Relaxed structures: Pm-3m ScRh3(100) on I-42d CuBSe2(101)

4 cells of ScRh3(100) on 2 of CuBSe2(101), with [011] along [010]; the film is strained by −0.1% and −4.2% in the plane and +2.5% along its normal. The learned potential PET-MAD placed the film on the substrate, for up to three pairs of terminations. DFT then relaxed up to 6 Å on each side of the interface, with the rest of the substrate held and the rest of the film rigid, and the same atoms of each slab alone.

The interface (16 B, 16 Cu, 36 Rh, 12 Sc and 32 Se atoms), relaxed in r2SCAN+rVV10:
112
Lattice="5.2733 0 0 0 10.9908 0 0 0 43.2" pbc="T T F"
Se 1.959 2.655 7.238
Se 4.596 8.151 7.238
Cu 0.083 1.523 7.508
Cu 2.72 7.018 7.508
Cu 0.25 3.924 8.29
Cu 2.887 9.419 8.29
Se 3.881 0.511 8.84
Se 1.244 6.006 8.84
B 2.577 2.156 9.139
B 5.213 7.652 9.139
Se 3.709 3.82 9.767
Se 1.072 9.315 9.767
B 0.003 0.025 10.336
B 2.639 5.52 10.336
Se 1.303 1.599 10.703
Se 3.94 7.095 10.703
Cu 5.271 3.41 11.493
Cu 2.634 8.906 11.493
Se 1.562 5.089 12.068
Se 4.199 10.585 12.068
Cu 2.637 1.285 12.643
Cu 0 6.781 12.643
Se 3.955 3.092 13.434
Se 1.318 8.588 13.434
B 2.637 4.666 13.799
B 0 10.161 13.799
Se 1.075 0.86 14.378
Se 3.712 6.356 14.378
B 0 2.55 14.956
B 2.637 8.046 14.956
Se 1.318 4.124 15.321
Se 3.955 9.619 15.321
Cu 2.637 0.435 16.113
Cu 0 5.931 16.113
Se 4.198 2.125 16.691
Se 1.562 7.621 16.691
Cu 2.637 3.815 17.269
Cu 0 9.311 17.269
Se 1.318 0.127 18.061
Se 3.955 5.622 18.061
B 0 1.7 18.426
B 2.637 7.196 18.426
Se 1.075 3.39 19.004
Se 3.712 8.886 19.004
B 5.245 5.064 19.569
B 2.651 10.596 19.555
Se 3.949 1.176 19.97
Se 1.3 6.631 19.954
Cu 0.06 8.489 20.684
Cu 2.485 2.9 20.884
Se 4.159 4.635 21.272
Se 1.597 10.194 21.269
Cu 0.051 0.953 21.929
Cu 2.568 6.269 21.917
Se 3.965 8.043 22.553
B 2.844 9.706 22.843
Se 1.266 2.708 22.916
B 0.05 4.276 22.906
Se 3.713 0.333 23.654
Se 1.048 5.921 23.78
B 5.224 7.678 24.116
Se 1.395 9.174 24.308
Se 3.888 3.993 24.547
Rh 5.193 10.666 25.508
Rh 2.506 5.409 25.992
Rh 2.517 2.62 26.093
Rh 5.143 2.612 26.085
Rh 5.195 5.348 26.081
Rh 5.022 7.967 26.145
Rh 2.67 10.806 26.067
B 1.145 1.083 26.158
Rh 2.447 8.101 26.153
Sc 3.909 1.224 28.019
Sc 1.224 4.019 28.032
Rh 3.85 3.984 28.062
Sc 3.835 6.641 28.131
Rh 1.212 6.74 28.075
Sc 1.189 9.504 28.059
Rh 3.833 9.455 28.053
Rh 1.266 1.254 28.189
Rh 2.57 2.633 30.068
Rh 5.183 2.621 30.052
Rh 2.533 5.353 30.064
Rh 5.184 5.355 30.063
Rh 2.527 8.106 30.062
Rh 5.171 8.098 30.051
Rh 2.554 10.843 30.068
Rh 5.167 10.838 30.055
Sc 3.86 1.231 32.038
Sc 1.223 3.979 32.038
Sc 3.86 6.726 32.038
Sc 1.223 9.474 32.038
Rh 1.223 1.229 32.055
Rh 3.86 3.977 32.055
Rh 1.223 6.725 32.055
Rh 3.86 9.472 32.055
Rh 2.544 2.602 34.026
Rh 5.181 2.603 34.028
Rh 5.181 5.349 34.026
Rh 2.544 5.351 34.028
Rh 2.544 8.097 34.026
Rh 5.181 8.098 34.028
Rh 2.544 10.846 34.028
Rh 5.181 10.845 34.026
Rh 1.23 1.23 35.969
Sc 3.866 1.23 36.003
Sc 1.229 3.978 36.003
Rh 3.866 3.978 35.969
Rh 1.23 6.725 35.969
Sc 3.866 6.726 36.003
Sc 1.229 9.473 36.003
Rh 3.866 9.473 35.969

The strained slab of Pm-3m ScRh3(100) alone (36 Rh and 12 Sc atoms), relaxed in r2SCAN+rVV10:
48
Lattice="5.2733 0 0 0 10.9908 0 0 0 23.04" pbc="T T F"
Rh 2.516 2.616 6.605
Rh 5.152 2.619 6.605
Rh 2.515 5.364 6.605
Rh 5.151 5.367 6.605
Rh 2.516 8.111 6.605
Rh 5.152 8.115 6.605
Rh 2.514 10.86 6.605
Rh 5.151 10.862 6.605
Rh 1.197 1.244 8.536
Sc 3.834 1.244 8.5
Sc 1.197 3.992 8.5
Rh 3.834 3.992 8.536
Rh 1.197 6.74 8.536
Sc 3.834 6.739 8.5
Sc 1.197 9.488 8.5
Rh 3.834 9.487 8.536
Rh 2.515 2.618 10.495
Rh 5.152 2.618 10.495
Rh 2.515 5.365 10.495
Rh 5.152 5.366 10.495
Rh 2.515 8.113 10.495
Rh 5.152 8.114 10.495
Rh 2.515 10.861 10.495
Rh 5.152 10.861 10.495
Rh 1.196 1.244 12.487
Sc 3.833 1.245 12.47
Sc 1.196 3.993 12.47
Rh 3.833 3.991 12.487
Rh 1.196 6.739 12.487
Sc 3.833 6.741 12.47
Sc 1.196 9.488 12.47
Rh 3.833 9.487 12.487
Rh 2.517 2.616 14.458
Rh 5.154 2.617 14.459
Rh 2.517 5.365 14.459
Rh 5.154 5.364 14.458
Rh 2.517 8.111 14.458
Rh 5.154 8.113 14.459
Rh 2.517 10.86 14.459
Rh 5.154 10.859 14.458
Rh 1.203 1.244 16.401
Sc 3.839 1.244 16.435
Sc 1.202 3.992 16.435
Rh 3.84 3.992 16.401
Rh 1.203 6.74 16.401
Sc 3.839 6.74 16.435
Sc 1.202 9.488 16.435
Rh 3.84 9.487 16.401

The interface (16 B, 16 Cu, 36 Rh, 12 Sc and 32 Se atoms), relaxed in r2SCAN+rVV10:
112
Lattice="5.2733 0 0 0 10.9908 0 0 0 43.2" pbc="T T F"
Se 3.919 0.525 7.205
Se 1.282 6.02 7.205
Se 3.727 3.812 7.903
Se 1.09 9.307 7.903
B 2.926 1.992 8.088
B 0.29 7.487 8.088
B 2.629 5.412 8.623
B 5.266 10.907 8.623
Se 1.237 1.632 9.018
Se 3.874 7.128 9.018
Cu 5.215 3.471 9.751
Cu 2.579 8.966 9.751
Se 1.568 5.069 10.377
Se 4.205 10.565 10.377
Cu 2.64 1.29 10.91
Cu 0.004 6.785 10.91
Se 3.953 3.096 11.726
Se 1.316 8.592 11.726
B 2.634 4.658 12.102
B 5.271 10.153 12.102
Se 1.075 0.86 12.669
Se 3.712 6.356 12.669
B 0 2.55 13.248
B 2.637 8.046 13.248
Se 1.318 4.124 13.613
Se 3.955 9.619 13.613
Cu 2.637 0.435 14.404
Cu 0 5.931 14.404
Se 4.198 2.125 14.983
Se 1.562 7.621 14.983
Cu 2.637 3.815 15.561
Cu 0 9.311 15.561
Se 1.318 0.127 16.353
Se 3.955 5.622 16.353
B 0 1.7 16.718
B 2.637 7.196 16.718
Se 1.075 3.39 17.296
Se 3.712 8.886 17.296
B 0 5.08 17.874
B 2.637 10.576 17.874
Se 3.955 1.159 18.239
Se 1.318 6.654 18.239
Cu 2.637 2.965 19.031
Cu 0 8.461 19.031
Se 4.187 4.689 19.589
Se 1.547 10.18 19.595
Cu 5.188 0.815 20.272
Cu 2.538 6.312 20.277
Se 1.304 2.639 20.892
Se 3.924 8.13 20.913
B 0.013 4.242 21.272
B 2.626 9.717 21.286
Se 3.663 0.372 22.072
Se 0.999 5.894 22.093
B 2.594 2.195 22.427
B 5.17 7.706 22.468
Se 4.043 3.6 22.748
Se 1.384 9.08 22.791
Se 1.606 2.226 24.298
Cu 1.35 5.035 24.342
Cu 1.263 10.718 24.422
Cu 3.986 10.665 24.355
Cu 3.953 5.098 24.472
Se 4.178 7.757 24.482
Rh 2.66 0.998 26.142
Rh 2.622 3.675 26.142
Rh 0.131 6.445 26.129
Rh 2.651 6.457 26.127
Rh 0.085 9.231 26.11
Rh 2.667 9.254 26.111
Rh 5.255 1.043 26.181
Rh 0.004 3.707 26.219
Rh 3.962 2.35 28.136
Rh 1.381 5.099 28.124
Sc 4.014 5.136 28.076
Rh 4.006 7.849 28.084
Sc 4.023 10.541 28.091
Rh 1.379 10.603 28.096
Sc 1.339 2.357 28.177
Sc 1.368 7.866 28.153
Rh 0.031 0.97 30.09
Rh 2.68 0.963 30.102
Rh 0.028 3.739 30.09
Rh 2.68 3.742 30.11
Rh 0.053 6.468 30.089
Rh 2.698 6.478 30.083
Rh 0.052 9.233 30.095
Rh 2.697 9.226 30.086
Sc 1.366 2.356 32.074
Rh 4.003 2.354 32.091
Rh 1.366 5.102 32.091
Sc 4.003 5.103 32.074
Rh 4.003 7.849 32.091
Sc 1.366 7.851 32.074
Rh 1.366 10.597 32.091
Sc 4.003 10.599 32.074
Rh 0.051 0.98 34.063
Rh 2.687 0.979 34.062
Rh 0.05 3.726 34.062
Rh 2.687 3.728 34.063
Rh 0.051 6.476 34.063
Rh 2.687 6.474 34.062
Rh 0.05 9.222 34.062
Rh 2.687 9.223 34.063
Sc 1.372 2.355 36.039
Rh 4.009 2.355 36.005
Rh 1.373 5.103 36.005
Sc 4.009 5.103 36.039
Sc 1.372 7.851 36.039
Rh 4.009 7.85 36.005
Rh 1.373 10.598 36.005
Sc 4.009 10.598 36.039

The interface (16 B, 16 Cu, 36 Rh, 12 Sc and 32 Se atoms), relaxed in r2SCAN+rVV10:
112
Lattice="5.2733 0 0 0 10.9908 0 0 0 43.2" pbc="T T F"
Se 3.919 0.525 7.135
Se 1.282 6.02 7.135
Se 3.727 3.812 7.833
Se 1.09 9.307 7.833
B 2.926 1.992 8.018
B 0.29 7.487 8.018
B 2.629 5.412 8.553
B 5.266 10.907 8.553
Se 1.237 1.632 8.948
Se 3.874 7.128 8.948
Cu 5.215 3.471 9.681
Cu 2.579 8.966 9.681
Se 1.568 5.069 10.307
Se 4.205 10.565 10.307
Cu 2.64 1.29 10.84
Cu 0.004 6.785 10.84
Se 3.953 3.096 11.656
Se 1.316 8.592 11.656
B 2.634 4.658 12.032
B 5.271 10.153 12.032
Se 1.075 0.86 12.599
Se 3.712 6.356 12.599
B 0 2.55 13.178
B 2.637 8.046 13.178
Se 1.318 4.124 13.543
Se 3.955 9.619 13.543
Cu 2.637 0.435 14.334
Cu 0 5.931 14.334
Se 4.198 2.125 14.913
Se 1.562 7.621 14.913
Cu 2.637 3.815 15.491
Cu 0 9.311 15.491
Se 1.318 0.127 16.283
Se 3.955 5.622 16.283
B 0 1.7 16.648
B 2.637 7.196 16.648
Se 1.075 3.39 17.226
Se 3.712 8.886 17.226
B 0 5.08 17.804
B 2.637 10.576 17.804
Se 3.955 1.159 18.169
Se 1.318 6.654 18.169
Cu 2.637 2.965 18.961
Cu 0 8.461 18.961
Se 4.184 4.687 19.512
Se 1.55 10.181 19.521
Cu 5.166 0.81 20.202
Cu 2.537 6.308 20.199
Se 1.278 2.626 20.833
Se 3.918 8.124 20.836
B 5.272 4.228 21.197
B 2.634 9.725 21.216
Se 3.645 0.393 22.022
Se 1.016 5.873 22.006
B 2.544 2.21 22.383
B 5.193 7.674 22.37
Se 3.969 3.66 22.657
Se 1.341 9.127 22.674
Se 1.629 2.276 24.318
Cu 1.443 5.063 24.308
Se 4.281 7.633 24.292
Cu 4.182 10.609 24.295
Cu 4.037 5.122 24.438
Cu 1.507 10.625 24.432
Rh 0.243 0.843 26.221
Rh 2.733 3.767 26.214
Rh 0.154 6.34 26.211
Rh 2.918 9.292 26.192
Sc 2.925 1.028 26.348
Sc 0.089 3.587 26.283
Sc 2.738 6.533 26.335
Sc 0.278 9.073 26.302
Rh 1.495 2.317 28.232
Rh 4.14 2.328 28.248
Rh 1.453 5.059 28.234
Rh 4.092 5.057 28.224
Rh 1.518 7.811 28.248
Rh 4.154 7.812 28.226
Rh 1.571 10.546 28.23
Rh 4.21 10.556 28.238
Rh 0.203 0.925 30.234
Sc 2.836 0.944 30.215
Sc 0.183 3.682 30.22
Rh 2.818 3.693 30.241
Rh 0.188 6.426 30.232
Sc 2.827 6.439 30.216
Sc 0.206 9.176 30.218
Rh 2.846 9.192 30.242
Rh 1.513 2.313 32.215
Rh 4.15 2.313 32.215
Rh 1.513 5.061 32.215
Rh 4.15 5.061 32.215
Rh 1.513 7.809 32.215
Rh 4.15 7.809 32.215
Rh 1.513 10.556 32.215
Rh 4.15 10.556 32.215
Rh 0.195 0.94 34.195
Sc 2.833 0.942 34.174
Sc 0.196 3.69 34.174
Rh 2.832 3.688 34.195
Rh 0.195 6.435 34.195
Sc 2.833 6.438 34.174
Sc 0.196 9.185 34.174
Rh 2.832 9.183 34.195
Rh 1.516 2.311 36.092
Rh 4.153 2.31 36.091
Rh 1.517 5.058 36.091
Rh 4.152 5.059 36.092
Rh 1.516 7.806 36.092
Rh 4.153 7.806 36.091
Rh 1.517 10.553 36.091
Rh 4.152 10.554 36.092

The strained slab of Pm-3m ScRh3(100) alone (36 Rh and 12 Sc atoms), relaxed in r2SCAN+rVV10:
48
Lattice="5.2733 0 0 0 10.9908 0 0 0 23.04" pbc="T T F"
Sc 2.843 0.955 6.541
Sc 0.206 3.703 6.541
Sc 2.843 6.451 6.541
Sc 0.206 9.199 6.541
Rh 0.206 0.956 6.678
Rh 2.842 3.703 6.678
Rh 0.206 6.451 6.678
Rh 2.842 9.199 6.678
Rh 1.524 2.329 8.585
Rh 4.161 2.329 8.585
Rh 1.524 5.077 8.585
Rh 4.161 5.077 8.585
Rh 1.524 7.824 8.585
Rh 4.161 7.825 8.585
Rh 1.524 10.572 8.585
Rh 4.161 10.572 8.585
Rh 0.206 0.955 10.595
Sc 2.843 0.955 10.557
Sc 0.206 3.703 10.557
Rh 2.843 3.703 10.595
Rh 0.206 6.45 10.595
Sc 2.843 6.451 10.557
Sc 0.206 9.198 10.557
Rh 2.843 9.198 10.595
Rh 1.524 2.329 12.557
Rh 4.161 2.329 12.557
Rh 1.524 5.077 12.557
Rh 4.161 5.077 12.557
Rh 1.524 7.825 12.557
Rh 4.161 7.825 12.557
Rh 1.524 10.573 12.557
Rh 4.161 10.572 12.557
Rh 0.206 0.956 14.537
Sc 2.844 0.958 14.516
Sc 0.207 3.706 14.516
Rh 2.843 3.704 14.537
Rh 0.206 6.451 14.537
Sc 2.844 6.454 14.516
Sc 0.207 9.201 14.516
Rh 2.843 9.199 14.537
Rh 1.526 2.327 16.434
Rh 4.164 2.326 16.433
Rh 1.528 5.074 16.433
Rh 4.163 5.075 16.434
Rh 1.526 7.822 16.434
Rh 4.164 7.822 16.433
Rh 1.528 10.57 16.433
Rh 4.163 10.57 16.434
